Relaxed point defects in InAl2P3 (Imm2)

Each is one defect in a periodic cell, named by the atoms that it adds and removes. Nearby atoms may have rearranged, and its site needn't be the most stable one. Unless it was free, the lattice is the bulk crystal's, which may come from another functional.

One P vacancy (Al16In8P23, charge +3), relaxed in r2SCAN:
47
Lattice="7.931 0 -5.6175 -7.931 0 -5.6175 0 11.907 0" pbc="T T T"
In 0 -0.001 -11.222
P 1.97 0 -9.652
P -1.97 -0.001 -9.649
In -2.32 5.953 -8.706
In 2.331 5.954 -8.71
Al -2.019 1.987 -8.402
Al 2.011 1.984 -8.401
Al -2.018 9.919 -8.4
Al 2.012 9.922 -8.401
P -3.968 2.06 -7.08
P -0.005 2.1 -7.118
P 3.963 2.054 -7.084
P -3.968 9.849 -7.08
P -0.003 9.81 -7.117
P 3.964 9.852 -7.085
P -3.916 5.954 -6.81
P 3.915 5.952 -6.804
In -3.973 0.001 -5.574
In 0.001 0.002 -5.607
In 3.976 -0.001 -5.574
Al -3.952 3.89 -5.636
Al 3.946 3.883 -5.638
Al -3.949 8.018 -5.635
Al 3.95 8.022 -5.64
Al -0.003 3.483 -5.285
Al 0 8.425 -5.286
P -5.953 3.811 -4.301
P 5.944 3.813 -4.303
P -5.949 8.095 -4.302
P 5.948 8.093 -4.302
P -2.023 3.873 -4.23
P 2.017 3.874 -4.231
P -2.019 8.033 -4.231
P 2.021 8.034 -4.232
P -1.978 -0.001 -4.045
P 1.978 0 -4.046
Al -1.986 1.977 -2.764
Al 1.985 1.979 -2.766
Al -1.983 9.928 -2.763
Al 1.985 9.929 -2.765
In -1.958 5.953 -2.743
In 1.953 5.955 -2.742
P 0 2.076 -1.468
P 0.003 9.83 -1.467
P -0.005 5.953 -1.178
Al -0.004 3.914 -0.007
Al 0 7.991 -0.007

One P vacancy (Al16In8P23, charge -3), loosely relaxed in r2SCAN:
47
Lattice="7.931 0 -5.6175 -7.931 0 -5.6175 0 11.907 0" pbc="T T T"
In -0.001 0 -11.224
Al 0.019 7.96 -11.215
P 1.905 4.004 -9.826
P -1.913 7.908 -9.826
P 1.962 0.041 -9.614
P -1.963 11.865 -9.612
Al -1.994 2.031 -8.417
Al 1.895 2.11 -8.41
Al -1.901 9.796 -8.407
Al 1.99 9.875 -8.417
In -1.483 5.636 -8.141
In 1.493 6.263 -8.149
P -4.014 2.123 -7.078
P 3.918 2.077 -7.092
P -3.924 9.83 -7.087
P 4.011 9.785 -7.08
P -0.058 2.269 -7.025
P 0.054 9.635 -7.024
P -3.836 5.931 -6.868
P 3.835 5.975 -6.867
Al -0.201 4.497 -5.682
Al 0.195 7.412 -5.679
In 0.001 11.905 -5.713
In -3.976 0.019 -5.597
Al 7.905 3.949 -5.6
Al 3.897 3.967 -5.624
Al -3.9 7.936 -5.622
In 3.981 11.89 -5.597
Al -4.047 3.993 -5.542
Al 4.042 7.917 -5.542
P 5.884 3.804 -4.353
P -5.888 8.105 -4.355
P 1.89 3.919 -4.334
P -1.895 7.983 -4.327
P -2.061 3.872 -4.233
P 2.056 8.035 -4.234
P 1.967 0.004 -4.051
P -1.965 11.905 -4.049
Al 1.957 2.058 -2.86
Al -1.959 9.85 -2.859
Al -2.011 2.02 -2.796
In 2.083 5.94 -2.766
In -2.083 5.965 -2.762
Al 2.009 9.889 -2.797
P -0.002 2.086 -1.479
P 0.002 9.82 -1.479
P 0.001 5.955 -1.263

One P vacancy (Al16In8P23, charge +1), relaxed in r2SCAN:
47
Lattice="7.931 0 -5.6175 -7.931 0 -5.6175 0 11.907 0" pbc="T T T"
In 0 0 -11.215
Al 0.001 7.99 -11.233
P -1.99 0 -9.65
P 1.987 0.001 -9.65
Al -2.025 2.029 -8.442
Al 2.02 2.032 -8.44
Al -2.024 9.875 -8.442
Al 2.02 9.88 -8.439
In -1.564 5.953 -8.328
In 1.569 5.958 -8.327
P -3.978 2.099 -7.075
P -0.004 2.078 -7.138
P 3.976 2.102 -7.077
P -3.977 9.805 -7.076
P -0.003 9.83 -7.137
P 3.976 9.807 -7.077
P -3.782 5.95 -6.891
P 3.781 5.956 -6.887
In 0.004 -0.001 -5.61
In 3.983 0.001 -5.626
Al 7.928 3.917 -5.615
Al -3.984 3.974 -5.612
Al 3.978 3.975 -5.609
Al -3.982 7.929 -5.613
Al 3.98 7.935 -5.61
In -3.982 11.906 -5.623
Al -0.003 3.615 -5.413
Al 0.001 8.284 -5.42
P -5.97 3.904 -4.269
P -2.009 3.88 -4.262
P 2.001 3.881 -4.259
P 5.964 3.896 -4.271
P -5.967 8.01 -4.267
P -2.005 8.023 -4.265
P 2.003 8.027 -4.261
P 5.967 8.008 -4.274
P -1.991 0 -4.063
P 1.994 -0.001 -4.061
Al -1.983 1.994 -2.788
Al 1.981 1.992 -2.787
Al -1.982 9.913 -2.79
Al 1.982 9.913 -2.787
In -2.044 5.954 -2.74
In 2.039 5.954 -2.739
P -0.002 2.074 -1.478
P -0.001 9.832 -1.479
P -0.004 5.953 -1.222

One P vacancy (Al16In8P23, charge -1), relaxed in r2SCAN:
47
Lattice="7.931 0 -5.6175 -7.931 0 -5.6175 0 11.907 0" pbc="T T T"
In -0.001 -0.001 -11.225
Al 0.042 3.959 -11.172
Al -0.046 7.945 -11.171
P -2.008 0.063 -9.669
P -1.84 4.074 -9.7
P 1.835 7.827 -9.695
P 2.006 11.844 -9.672
Al 2.065 1.97 -8.447
Al -1.929 2.085 -8.421
Al 1.925 9.822 -8.422
Al -2.066 9.936 -8.445
In 1.639 5.545 -7.942
In -1.636 6.366 -7.937
P 0.079 2.005 -7.127
P -3.926 2.084 -7.08
P 4.063 2.177 -7.092
P -4.066 9.73 -7.092
P 3.92 9.822 -7.08
P -0.08 9.901 -7.124
P 3.959 5.939 -6.855
P -3.961 5.972 -6.854
Al 0.296 3.958 -5.839
Al -0.297 7.95 -5.833
In 3.972 0.046 -5.658
In -3.97 11.86 -5.657
In -0.001 0.002 -5.582
Al -3.905 3.966 -5.614
Al 3.905 7.941 -5.613
Al 4.139 4.015 -5.501
Al -4.141 7.892 -5.501
P -1.797 3.944 -4.441
P 1.794 7.966 -4.442
P -5.88 3.826 -4.277
P 2.089 3.843 -4.27
P -2.093 8.064 -4.27
P 5.878 8.08 -4.276
P -1.998 0.011 -4.039
P 1.997 11.895 -4.041
Al -1.91 2.085 -2.879
Al 1.907 9.822 -2.879
Al 2.014 2.005 -2.777
In -1.99 5.946 -2.825
In 1.99 5.96 -2.827
Al -2.019 9.901 -2.775
P 0.016 2.109 -1.46
P -0.019 9.796 -1.459
P 0 5.952 -1.237

One P vacancy (Al16In8P23, charge +2, atomic moments summing to 0.4 μB), relaxed in r2SCAN:
47
Lattice="7.931 0 -5.6175 -7.931 0 -5.6175 0 11.907 0" pbc="T T T"
In 0.001 0 -11.215
P -1.982 -0.001 -9.649
P 1.981 0 -9.649
In -1.933 5.953 -8.509
In 1.928 5.956 -8.503
Al -2.02 2.004 -8.419
Al 2.013 2.006 -8.418
Al -2.018 9.901 -8.418
Al 2.017 9.903 -8.419
P -3.973 2.084 -7.076
P -0.004 2.079 -7.126
P 3.969 2.084 -7.079
P -3.973 9.822 -7.077
P 0 9.826 -7.128
P 3.972 9.822 -7.078
P -3.862 5.953 -6.841
P 3.86 5.954 -6.838
In -3.979 -0.001 -5.603
In 3.982 0 -5.606
Al -3.969 3.935 -5.616
Al 3.962 3.933 -5.615
Al -3.965 7.972 -5.615
Al 3.966 7.973 -5.616
In 0.002 11.904 -5.595
Al -0.004 3.559 -5.36
Al 0.002 8.35 -5.361
P -5.969 3.847 -4.291
P 5.961 3.841 -4.293
P -5.964 8.063 -4.291
P 5.965 8.065 -4.295
P -2.016 3.877 -4.246
P 2.006 3.878 -4.246
P -2.009 8.027 -4.248
P 2.012 8.031 -4.245
P -1.991 0 -4.054
P 1.993 0 -4.054
Al -1.985 1.985 -2.778
Al 1.983 1.985 -2.779
Al -1.984 9.921 -2.78
Al 1.984 9.922 -2.778
In -2.006 5.953 -2.746
In 2.004 5.954 -2.746
P -0.001 2.068 -1.479
P 0 9.839 -1.479
P -0.003 5.953 -1.202
Al -0.003 3.908 -0.013
Al 0.002 7.998 -0.013

One P vacancy (Al16In8P23, charge -2, atomic moments summing to 0.4 μB), relaxed in r2SCAN:
47
Lattice="7.931 0 -5.6175 -7.931 0 -5.6175 0 11.907 0" pbc="T T T"
In -0.002 0 -11.225
Al 0.03 3.95 -11.194
Al -0.034 7.953 -11.193
P -1.877 4.027 -9.772
P 1.872 7.872 -9.768
P -1.99 0.05 -9.648
P 1.987 11.854 -9.649
Al 2.031 1.998 -8.443
Al -1.921 2.091 -8.426
Al 1.916 9.813 -8.425
Al -2.035 9.905 -8.441
In 1.505 5.582 -8.018
In -1.493 6.329 -8.009
P -3.918 2.077 -7.077
P 0.065 2.097 -7.083
P 4.031 2.148 -7.092
P -4.036 9.758 -7.091
P -0.069 9.81 -7.082
P 3.913 9.831 -7.077
P 3.872 5.932 -6.869
P -3.869 5.978 -6.869
Al 0.249 4.116 -5.764
Al -0.252 7.794 -5.76
In -0.001 0.001 -5.631
In 3.971 0.038 -5.629
Al -3.902 3.972 -5.619
Al 3.901 7.936 -5.619
In -3.973 11.87 -5.63
Al 4.091 3.998 -5.527
Al -4.093 7.908 -5.527
P -1.841 3.924 -4.385
P 1.838 7.986 -4.387
P -5.886 3.821 -4.314
P 5.883 8.081 -4.311
P 2.078 3.845 -4.244
P -2.082 8.064 -4.241
P -1.987 0.008 -4.042
P 1.983 11.9 -4.042
Al -1.934 2.07 -2.863
Al 1.93 9.837 -2.864
Al 2.021 2.006 -2.777
In -2.038 5.945 -2.797
In 2.042 5.963 -2.8
Al -2.025 9.903 -2.775
P 0.015 2.097 -1.471
P -0.017 9.809 -1.47
P 0.001 5.952 -1.253

One P vacancy (Al16In8P23, charge -4, atomic moments summing to 0.4 μB), loosely relaxed in r2SCAN:
47
Lattice="7.931 0 -5.6175 -7.931 0 -5.6175 0 11.907 0" pbc="T T T"
In -0.002 0.001 -11.222
Al -0.019 3.953 -11.205
Al 0.012 7.953 -11.206
P 1.96 0.024 -9.605
P -1.964 11.885 -9.604
Al -1.956 2.062 -8.408
Al 1.911 2.108 -8.408
Al -1.914 9.802 -8.406
Al 1.95 9.847 -8.409
In -1.501 5.789 -8.064
In 1.509 6.117 -8.067
P -3.986 2.11 -7.078
P 3.941 2.091 -7.089
P -3.944 9.818 -7.085
P 3.98 9.797 -7.08
P -0.024 2.319 -7.02
P 0.02 9.586 -7.019
P -3.892 5.943 -6.862
P 3.893 5.962 -6.863
In 0.004 0 -5.777
Al 0.085 7.358 -5.751
Al -0.086 4.546 -5.75
In -3.971 0.007 -5.587
Al -4.017 3.987 -5.557
Al 3.94 3.974 -5.599
Al -3.945 7.93 -5.598
Al 4.015 7.921 -5.558
In 3.972 11.902 -5.589
P -2.001 3.884 -4.28
P 1.93 3.904 -4.31
P 5.912 3.86 -4.307
P -5.919 8.049 -4.309
P -1.935 8 -4.309
P 1.997 8.025 -4.284
P -5.991 3.961 -4.242
P 5.985 7.948 -4.24
P -1.95 11.905 -4.051
P 1.951 -0.001 -4.047
Al -2 2.037 -2.824
Al 1.975 2.049 -2.845
In -2.06 5.954 -2.778
In 2.063 5.955 -2.781
Al -1.979 9.855 -2.844
Al 1.998 9.867 -2.82
P -0.003 2.091 -1.477
P -0.001 9.816 -1.476
P 0.002 5.952 -1.262

One Al vacancy (Al15In8P24, charge -3), relaxed in r2SCAN:
47
Lattice="7.931 0 -5.6175 -7.931 0 -5.6175 0 11.907 0" pbc="T T T"
P -1.949 0.017 -9.64
P 1.956 0.014 -9.637
In 2.017 5.847 -8.464
In -2.019 5.852 -8.46
Al -2.032 2.092 -8.432
Al 2.034 2.092 -8.433
Al -1.984 9.897 -8.424
Al 1.979 9.894 -8.423
P -3.995 2.107 -7.056
P 0.001 2.12 -7.101
P 3.998 2.11 -7.058
P -3.976 9.809 -7.082
P -0.002 9.815 -7.068
P 3.972 9.812 -7.082
P -0.001 5.95 -6.877
P -3.975 5.943 -6.828
P 3.97 5.944 -6.829
In -3.999 0.019 -5.606
In 0.002 0.04 -5.612
In 4.006 0.021 -5.607
Al -0.003 3.955 -5.583
Al -3.982 7.946 -5.593
Al 0 7.94 -5.603
Al 3.978 7.947 -5.595
Al -4.016 3.941 -5.502
Al 4.01 3.944 -5.502
P -6.017 3.84 -4.326
P 6.008 3.845 -4.32
P -1.972 3.869 -4.252
P 1.966 3.869 -4.253
P -5.967 8.036 -4.265
P -1.988 8.042 -4.272
P 1.988 8.042 -4.27
P 5.962 8.038 -4.265
P 2.005 0.003 -4.053
P -2 0.006 -4.049
Al -1.964 9.899 -2.801
Al 1.96 9.9 -2.8
Al -1.89 2.017 -2.746
Al 1.898 2.014 -2.749
In -1.887 5.952 -2.709
In 1.885 5.95 -2.709
P 0.006 2.231 -1.411
P -0.002 9.845 -1.439
P -0.003 5.829 -1.102
In 0.007 0.137 -0.061
Al -0.002 7.902 -0.063

One Al vacancy (Al15In8P24, charge -2, atomic moments summing to 0.5 μB), relaxed in r2SCAN:
47
Lattice="7.931 0 -5.6175 -7.931 0 -5.6175 0 11.907 0" pbc="T T T"
In 0.004 0.035 -11.221
P -1.974 11.903 -9.631
P 1.979 11.906 -9.63
Al 2.007 2.074 -8.454
In -1.987 5.858 -8.494
In 1.998 5.852 -8.496
Al -2.004 2.067 -8.448
Al -1.988 9.88 -8.412
Al 1.986 9.88 -8.414
P -3.948 2.11 -7.053
P 0.002 2.121 -7.103
P 3.949 2.111 -7.055
P -3.972 9.813 -7.073
P -0.001 9.816 -7.068
P 3.968 9.815 -7.072
P -3.948 5.945 -6.853
P 0.002 5.953 -6.889
P 3.949 5.949 -6.849
In -3.977 0.017 -5.596
In 0 0.04 -5.612
In 3.98 0.02 -5.595
Al -0.002 3.964 -5.594
Al -3.969 7.945 -5.597
Al 0.001 7.946 -5.6
Al 3.966 7.947 -5.595
Al -3.973 3.954 -5.529
Al 3.967 3.956 -5.535
P -5.982 3.822 -4.366
P 5.97 3.819 -4.36
P -5.96 8.034 -4.273
P 5.957 8.036 -4.273
P -1.985 8.053 -4.266
P 1.985 8.055 -4.26
P -1.958 3.893 -4.244
P 1.956 3.892 -4.243
P -1.984 0.036 -4.02
P 1.98 0.037 -4.021
Al -1.973 9.911 -2.796
Al 1.967 9.914 -2.792
Al -1.964 2.061 -2.736
Al 1.964 2.061 -2.732
In -1.894 5.974 -2.702
In 1.898 5.971 -2.701
P -0.002 2.106 -1.403
P -0.004 9.832 -1.447
P -0.001 5.852 -1.099
Al -0.002 7.914 -0.044

One In vacancy (Al16In7P24, charge -3), relaxed in r2SCAN:
47
Lattice="7.931 0 -5.6175 -7.931 0 -5.6175 0 11.907 0" pbc="T T T"
P -1.736 0.003 -9.737
P 1.739 11.903 -9.742
Al -1.997 1.897 -8.422
Al 1.996 1.892 -8.425
In -1.983 5.953 -8.447
In 1.991 5.952 -8.446
Al -1.994 10.012 -8.423
Al 2 10.01 -8.424
P -3.986 2.077 -7.075
P 0.001 2.097 -7.071
P 3.987 2.077 -7.077
P -3.984 9.826 -7.076
P 0.002 9.808 -7.072
P 3.99 9.83 -7.077
P -3.971 5.952 -6.853
P 3.977 5.953 -6.852
P 0.003 5.953 -6.847
Al -3.99 3.923 -5.606
Al 0 3.931 -5.589
Al 3.987 3.923 -5.606
Al -3.984 7.981 -5.605
Al 0.003 7.974 -5.589
Al 3.993 7.983 -5.607
In 0.004 11.906 -5.584
In 4.122 0.001 -5.512
In -4.113 11.904 -5.511
P -5.964 3.824 -4.254
P 5.961 3.826 -4.254
P -2 3.851 -4.273
P 1.999 3.851 -4.272
P -5.958 8.079 -4.254
P -1.995 8.055 -4.271
P 2.004 8.053 -4.275
P 5.966 8.081 -4.254
P -2.009 0 -4.044
P 2.016 11.906 -4.046
In -1.948 5.952 -2.796
In 1.954 5.953 -2.796
Al -1.899 1.999 -2.739
Al 1.901 1.997 -2.739
Al -1.895 9.907 -2.738
Al 1.905 9.906 -2.742
P 0 1.968 -1.399
P 0.007 9.935 -1.401
P 0.002 5.953 -1.175
Al -0.001 3.84 -0.05
Al 0.005 8.065 -0.05

One In vacancy (Al16In7P24, charge -2, atomic moments summing to 0.5 μB), relaxed in r2SCAN:
47
Lattice="7.931 0 -5.6175 -7.931 0 -5.6175 0 11.907 0" pbc="T T T"
P -1.704 0.003 -9.657
P 1.699 11.902 -9.663
In 1.993 5.951 -8.451
Al -1.963 1.969 -8.391
Al 1.956 1.963 -8.398
In -1.985 5.954 -8.449
Al -1.949 9.936 -8.396
Al 1.97 9.942 -8.393
P -3.992 2.076 -7.092
P 3.984 2.079 -7.095
P -3.98 9.828 -7.095
P 3.997 9.827 -7.093
P -0.001 2.114 -7.031
P 0.008 9.792 -7.031
P -3.967 5.954 -6.855
P 0.004 5.953 -6.86
P 3.972 5.952 -6.853
In 0.003 -0.001 -5.56
In 4.157 0.002 -5.568
Al -3.98 3.928 -5.61
Al 3.972 3.926 -5.607
Al -0.004 3.959 -5.571
Al 0.007 7.946 -5.572
Al -3.969 7.979 -5.607
Al 3.984 7.977 -5.61
In -4.153 11.904 -5.563
P -5.967 3.832 -4.274
P 5.96 3.834 -4.273
P -2.004 3.861 -4.272
P 1.995 3.858 -4.269
P -1.991 8.047 -4.27
P 2.007 8.044 -4.273
P -5.956 8.072 -4.273
P 5.972 8.071 -4.274
P -2.055 -0.001 -4.049
P 2.06 -0.001 -4.05
Al -1.903 2.007 -2.759
Al 1.893 2.002 -2.754
In -1.955 5.953 -2.791
In 1.961 5.952 -2.792
Al -1.888 9.902 -2.754
Al 1.908 9.897 -2.76
P -0.009 1.949 -1.404
P 0.013 9.955 -1.405
P 0.002 5.952 -1.187
Al -0.004 3.843 -0.072
Al 0.009 8.062 -0.072

One interstitial P atom (Al16In8P25, charge +1), relaxed in r2SCAN:
49
Lattice="7.931 0 -5.6175 -7.931 0 -5.6175 0 11.907 0" pbc="T T T"
Al 0.038 3.959 -11.187
P 1.985 8.06 -9.811
P -1.916 11.902 -9.626
P 1.983 0.016 -9.354
Al -1.921 2.073 -8.475
Al -1.894 9.8 -8.525
In -2.004 5.95 -8.37
In 1.984 5.96 -8.365
Al 1.988 2.102 -8.253
Al 1.949 9.835 -8.229
P -3.954 9.514 -7.415
P -3.97 2.293 -7.251
P -0.047 2.096 -7.017
P 3.961 2.102 -6.96
P -0.079 9.772 -7.001
P 3.969 9.789 -6.954
P -0.03 5.934 -6.835
P 3.964 5.943 -6.815
P -3.962 5.992 -6.763
In -3.949 11.854 -6.632
Al -0.046 3.964 -5.564
Al -7.865 7.898 -5.572
Al -0.062 7.901 -5.566
In -7.813 11.893 -5.567
In -0.127 11.889 -5.576
Al -3.966 3.967 -5.525
Al 3.964 3.971 -5.545
Al 3.967 7.919 -5.542
Al -3.96 8.059 -5.505
In 3.964 11.891 -5.529
P 1.95 3.907 -4.286
P 5.979 3.912 -4.287
P 1.931 7.962 -4.312
P 6.004 7.952 -4.32
P -3.998 11.104 -4.333
P -5.94 3.858 -4.21
P -1.996 3.857 -4.204
P -1.977 8.052 -4.184
P 1.907 11.901 -4.013
P -2.025 0.001 -3.762
Al 1.912 2.067 -2.856
Al 1.902 9.806 -2.896
In 2.018 5.948 -2.758
In -1.979 5.954 -2.738
Al -2.002 2.085 -2.646
Al -1.943 9.833 -2.612
P 0.033 2.088 -1.405
P 0.083 9.779 -1.379
P 0.042 5.927 -1.222

One interstitial P atom (Al16In8P25, charge +3), loosely relaxed in r2SCAN:
49
Lattice="7.931 0 -5.6175 -7.931 0 -5.6175 0 11.907 0" pbc="T T T"
Al 0.001 3.961 -11.202
Al 0 7.945 -11.203
P -1.926 0.001 -9.615
P 1.933 -0.001 -9.622
P 0.007 -0.001 -8.406
Al -2.078 2.12 -8.397
Al 2.076 2.119 -8.398
In -2.002 5.951 -8.392
In 2.008 5.956 -8.39
Al -2.077 9.788 -8.394
Al 2.077 9.787 -8.401
P -0.002 2.01 -7.081
P -4.004 2.131 -7.051
P 0.001 9.898 -7.08
P 4.004 2.122 -7.046
P -4.005 9.782 -7.048
P 4.003 9.78 -7.048
P -3.981 5.951 -6.852
P 0.002 5.953 -6.875
P 3.985 5.955 -6.85
In -3.871 0.002 -5.705
In 3.885 11.905 -5.701
Al -3.969 3.982 -5.578
Al -0.002 4.017 -5.55
Al 3.967 3.982 -5.582
Al -3.968 7.923 -5.584
Al 0.003 7.889 -5.55
Al 3.971 7.925 -5.579
In -0.003 0.001 -5.342
P -5.951 3.898 -4.272
P -1.986 3.878 -4.281
P 1.986 3.875 -4.285
P 5.951 3.895 -4.278
P -5.95 8.009 -4.278
P -1.987 8.032 -4.289
P 1.988 8.03 -4.282
P 5.953 8.01 -4.271
P 2.072 11.905 -3.95
P -2.068 0 -3.939
Al -1.988 2.063 -2.794
Al 1.989 2.06 -2.798
In -1.963 5.958 -2.785
In 1.968 5.951 -2.785
Al -1.99 9.842 -2.796
Al 1.988 9.844 -2.796
P 0.002 2.151 -1.5
P 0 9.756 -1.501
P 0.002 5.953 -1.216
In 0.003 0 -0.237

One interstitial P atom (Al16In8P25, charge -1), loosely relaxed in r2SCAN:
49
Lattice="7.931 0 -5.6175 -7.931 0 -5.6175 0 11.907 0" pbc="T T T"
P 2.045 11.869 -9.665
P -1.88 0.014 -9.605
Al 2.024 1.995 -8.463
In 1.998 5.935 -8.501
In -2.032 5.986 -8.466
Al -2.029 9.845 -8.459
Al -1.932 2.023 -8.391
Al 2.021 9.837 -8.429
P 4.257 9.104 -7.858
P -0.051 9.749 -7.194
P -3.941 2.07 -7.102
P 0.069 2.081 -7.115
P 4.013 2.145 -7.149
P -3.973 9.795 -7.119
P 0.006 5.886 -6.958
P -3.995 5.938 -6.87
P 3.909 5.919 -6.844
P 3.133 10.206 -6.316
Al 0.055 7.886 -5.728
Al 3.902 8.018 -5.707
In 0.128 11.843 -5.722
Al -3.945 3.922 -5.642
Al 0.021 3.925 -5.638
Al 3.949 3.937 -5.625
Al 7.894 3.932 -5.592
Al -3.987 7.956 -5.621
In -7.871 11.865 -5.627
In -3.921 11.875 -5.632
In 4.039 0.346 -5.395
P -6.033 8.007 -4.372
P -1.899 7.959 -4.444
P 5.886 8.052 -4.374
P -5.938 3.834 -4.335
P 1.975 3.838 -4.277
P -1.964 3.867 -4.315
P 5.923 3.855 -4.271
P 1.952 7.94 -4.279
P -1.878 0.039 -4.149
P 1.948 0.062 -3.944
Al -1.724 9.892 -3.046
Al 2.02 9.857 -2.864
Al -1.933 2.011 -2.845
In 1.917 5.916 -2.784
In -2.052 5.973 -2.83
Al 1.951 2.044 -2.738
P 0.064 9.805 -1.517
P -0.021 2.086 -1.432
P -0.078 5.902 -1.254
Al -0.059 7.928 -0.069

One interstitial P atom (Al16In8P25, charge -3), loosely relaxed in r2SCAN:
49
Lattice="7.931 0 -5.6175 -7.931 0 -5.6175 0 11.907 0" pbc="T T T"
In 0.024 0.057 -11.215
Al -1.96 2.065 -8.565
Al 2.012 2.057 -8.575
In -1.874 6.043 -8.428
In 1.93 6.025 -8.437
Al -1.829 10.015 -8.391
Al 1.851 9.997 -8.389
P 0.03 2.246 -7.398
P 0.004 8.92 -7.325
P 0.006 11.142 -7.187
P -3.866 2.153 -7.103
P 3.912 2.163 -7.108
P -3.85 9.816 -7.101
P 3.875 9.821 -7.09
P -3.867 5.991 -6.853
P 3.911 5.997 -6.849
P 0.031 5.755 -6.732
In -3.854 0.023 -5.693
In 3.9 0.035 -5.695
Al 0.025 3.694 -5.553
Al -7.909 3.957 -5.613
Al -3.884 4 -5.611
Al 3.934 4.004 -5.609
Al -7.912 7.993 -5.612
Al -3.904 7.986 -5.603
Al 3.947 7.992 -5.596
Al 0.024 7.712 -5.421
In 0.009 0.764 -5.098
P -5.886 3.953 -4.356
P 5.938 3.967 -4.346
P -5.903 8.107 -4.326
P 5.94 8.117 -4.323
P -5.846 0.02 -4.166
P 5.89 0.041 -4.172
P -1.965 3.863 -4.236
P 2.016 3.868 -4.24
P -1.971 8.018 -4.195
P 2.016 8.026 -4.199
P -2.081 11.868 -3.901
P 2.114 11.886 -3.913
Al -1.998 2.013 -2.774
Al 2.047 2.022 -2.772
In -2.023 5.932 -2.764
In 2.056 5.935 -2.758
Al -2.017 9.872 -2.733
Al 2.044 9.885 -2.747
P 0.024 2.118 -1.488
P 0.019 9.849 -1.469
P 0.018 5.973 -1.241

One interstitial P atom (Al16In8P25, charge +2, atomic moments summing to 0.5 μB), loosely relaxed in r2SCAN:
49
Lattice="7.931 0 -5.6175 -7.931 0 -5.6175 0 11.907 0" pbc="T T T"
Al 0.023 3.961 -11.189
Al 0.046 7.9 -11.183
P 1.98 8.046 -9.82
P -1.926 0 -9.613
P 2.023 0.026 -9.425
Al -1.915 2.085 -8.469
Al -1.894 9.812 -8.508
In -1.996 5.947 -8.366
In 1.979 5.95 -8.361
Al 2.004 2.11 -8.267
Al 1.948 9.813 -8.248
P -3.957 9.536 -7.342
P -3.969 2.309 -7.231
P -0.033 2.096 -7.025
P 3.961 2.105 -6.962
P -0.065 9.779 -7.005
P 3.969 9.798 -6.964
P -0.025 5.938 -6.83
P 3.964 5.942 -6.824
P -3.963 5.974 -6.778
In -3.94 11.886 -6.637
Al -0.032 3.966 -5.564
Al -0.041 7.903 -5.561
Al 3.968 7.912 -5.551
In -7.864 11.889 -5.594
In -0.076 11.892 -5.597
Al -3.969 3.98 -5.503
Al 3.962 3.977 -5.543
Al -3.962 7.989 -5.496
In 3.963 11.903 -5.533
P 1.954 3.912 -4.278
P 5.971 3.916 -4.283
P 1.951 7.971 -4.299
P 5.985 7.964 -4.301
P -3.986 11.004 -4.254
P -5.953 3.861 -4.22
P -1.988 3.862 -4.214
P -1.975 8.045 -4.199
P 1.916 11.905 -3.997
P -2.052 0.018 -3.817
Al 1.9 9.814 -2.882
Al 1.907 2.078 -2.848
In 2.006 5.948 -2.753
Al -2.016 2.102 -2.655
In -1.975 5.949 -2.738
Al -1.943 9.812 -2.631
P 0.02 2.087 -1.411
P 0.067 9.778 -1.386
P 0.032 5.935 -1.217

One interstitial P atom (Al16In8P25, charge +4, atomic moments summing to 0.5 μB), relaxed in r2SCAN:
49
Lattice="7.931 0 -5.6175 -7.931 0 -5.6175 0 11.907 0" pbc="T T T"
Al 0.002 3.968 -11.2
Al -0.002 7.937 -11.199
P -1.887 0 -9.572
P 1.89 0.001 -9.575
P 0.004 0 -8.395
Al -2.098 2.133 -8.396
Al 2.1 2.134 -8.396
In -2.012 5.952 -8.396
In 2.017 5.955 -8.394
Al -2.101 9.774 -8.394
Al 2.096 9.773 -8.398
P 0.003 1.942 -7.118
P -0.004 9.965 -7.116
P -4.017 2.134 -7.042
P 4.02 2.136 -7.042
P -4.022 9.77 -7.044
P 4.015 9.773 -7.042
P -3.984 5.951 -6.858
P 0.002 5.953 -6.892
P 3.989 5.957 -6.859
In 3.846 0.002 -5.743
In -3.834 11.905 -5.746
Al -3.977 3.99 -5.579
Al 3.979 3.994 -5.58
Al -3.978 7.913 -5.581
Al 3.978 7.916 -5.579
Al 0 4.06 -5.518
Al 0.003 7.848 -5.518
In -0.001 0.001 -5.296
P -5.952 3.9 -4.271
P -1.99 3.874 -4.293
P 1.99 3.874 -4.294
P 5.955 3.897 -4.274
P -5.954 8.008 -4.275
P -1.989 8.034 -4.296
P 1.991 8.028 -4.291
P 5.953 8.009 -4.271
P -2.091 0.001 -3.931
P 2.093 11.906 -3.939
Al -1.98 2.073 -2.794
Al 1.986 2.069 -2.798
In -1.958 5.955 -2.788
In 1.964 5.952 -2.784
Al -1.986 9.835 -2.796
Al 1.981 9.835 -2.798
P 0.004 2.16 -1.5
P -0.002 9.745 -1.5
P 0.001 5.954 -1.222
In 0.002 -0.001 -0.269

One interstitial Al atom (Al17In8P24, charge +3), relaxed in r2SCAN:
49
Lattice="7.931 0 -5.6175 -7.931 0 -5.6175 0 11.907 0" pbc="T T T"
Al 0 3.961 -11.209
Al 0.001 7.946 -11.209
P -1.969 -0.001 -9.623
P 1.971 0.001 -9.623
Al -2.081 2.106 -8.414
Al 2.085 2.107 -8.415
In -2.003 5.953 -8.394
In 2.009 5.953 -8.393
Al -2.084 9.8 -8.415
Al 2.08 9.799 -8.413
Al 0.001 0 -8.35
P 0.004 2.029 -7.095
P 4.001 2.12 -7.05
P -0.002 9.877 -7.094
P -3.998 2.117 -7.049
P -4 9.788 -7.049
P 3.998 9.789 -7.049
P -3.98 5.952 -6.85
P 0.002 5.953 -6.872
P 3.984 5.954 -6.851
In 3.886 0.001 -5.695
In -3.88 11.906 -5.694
Al -3.967 3.978 -5.583
Al 3.967 3.98 -5.583
Al -3.967 7.927 -5.584
Al 3.967 7.928 -5.583
Al 0.001 4.01 -5.549
Al 0.001 7.897 -5.548
In 0.002 0.001 -5.345
P -5.951 3.895 -4.277
P -1.982 3.872 -4.285
P 1.984 3.873 -4.282
P 5.952 3.894 -4.277
P -5.95 8.011 -4.277
P -1.982 8.035 -4.285
P 1.984 8.034 -4.283
P 5.952 8.012 -4.278
P -2.061 0 -3.961
P 2.063 -0.001 -3.963
Al -1.982 2.059 -2.792
Al 1.985 2.057 -2.791
In -1.965 5.953 -2.788
In 1.97 5.954 -2.786
Al -1.985 9.848 -2.791
Al 1.984 9.848 -2.791
P 0.001 2.133 -1.485
P -0.001 9.774 -1.485
P 0.001 5.954 -1.221
In 0.003 0 -0.177
